Relaxed crystal structures

MgTi3O (P4/mmm), relaxed in r2SCAN:
{"group": "P4/mmm", "cell": {"a": 4.255, "c": 4.067}, "sites": [["Mg", "1a", 0, 0, 0], ["Ti", "1c", 0.5, 0.5, 0], ["Ti", "2e", 0, 0.5, 0.5], ["O", "1d", 0.5, 0.5, 0.5]]}

Ti3AlO (Pm-3m), relaxed in r2SCAN:
{"group": "Pm-3m", "cell": {"a": 4.107}, "sites": [["Ti", "3c", 0, 0.5, 0.5], ["Al", "1a", 0, 0, 0], ["O", "1b", 0.5, 0.5, 0.5]]}

Sc3CuO (Pm-3m), relaxed in PBEsol:
{"group": "Pm-3m", "cell": {"a": 4.283}, "sites": [["Sc", "3c", 0, 0.5, 0.5], ["Cu", "1a", 0, 0, 0], ["O", "1b", 0.5, 0.5, 0.5]]}

LiSc3O (Pm-3m), relaxed in r2SCAN:
{"group": "Pm-3m", "cell": {"a": 4.446}, "sites": [["Sc", "3c", 0, 0.5, 0.5], ["Li", "1a", 0, 0, 0], ["O", "1b", 0.5, 0.5, 0.5]]}

Sc3SiO (Pm-3m), relaxed in PBEsol:
{"group": "Pm-3m", "cell": {"a": 4.266}, "sites": [["Sc", "3c", 0, 0.5, 0.5], ["Si", "1a", 0, 0, 0], ["O", "1b", 0.5, 0.5, 0.5]]}

Sc3GeO (Pm-3m), relaxed in r2SCAN:
{"group": "Pm-3m", "cell": {"a": 4.322}, "sites": [["Sc", "3c", 0, 0.5, 0.5], ["Ge", "1a", 0, 0, 0], ["O", "1b", 0.5, 0.5, 0.5]]}

Sc3SiO (Pm-3m), relaxed in r2SCAN:
{"group": "Pm-3m", "cell": {"a": 4.303}, "sites": [["Sc", "3c", 0, 0.5, 0.5], ["Si", "1a", 0, 0, 0], ["O", "1b", 0.5, 0.5, 0.5]]}

Ca3CdO (Pm-3m), relaxed in PBEsol:
{"group": "Pm-3m", "cell": {"a": 4.827}, "sites": [["Ca", "3c", 0, 0.5, 0.5], ["Cd", "1a", 0, 0, 0], ["O", "1b", 0.5, 0.5, 0.5]]}

Sc3InB (Pm-3m), relaxed in PBEsol:
{"group": "Pm-3m", "cell": {"a": 4.636}, "sites": [["Sc", "3c", 0, 0.5, 0.5], ["In", "1a", 0, 0, 0], ["B", "1b", 0.5, 0.5, 0.5]]}
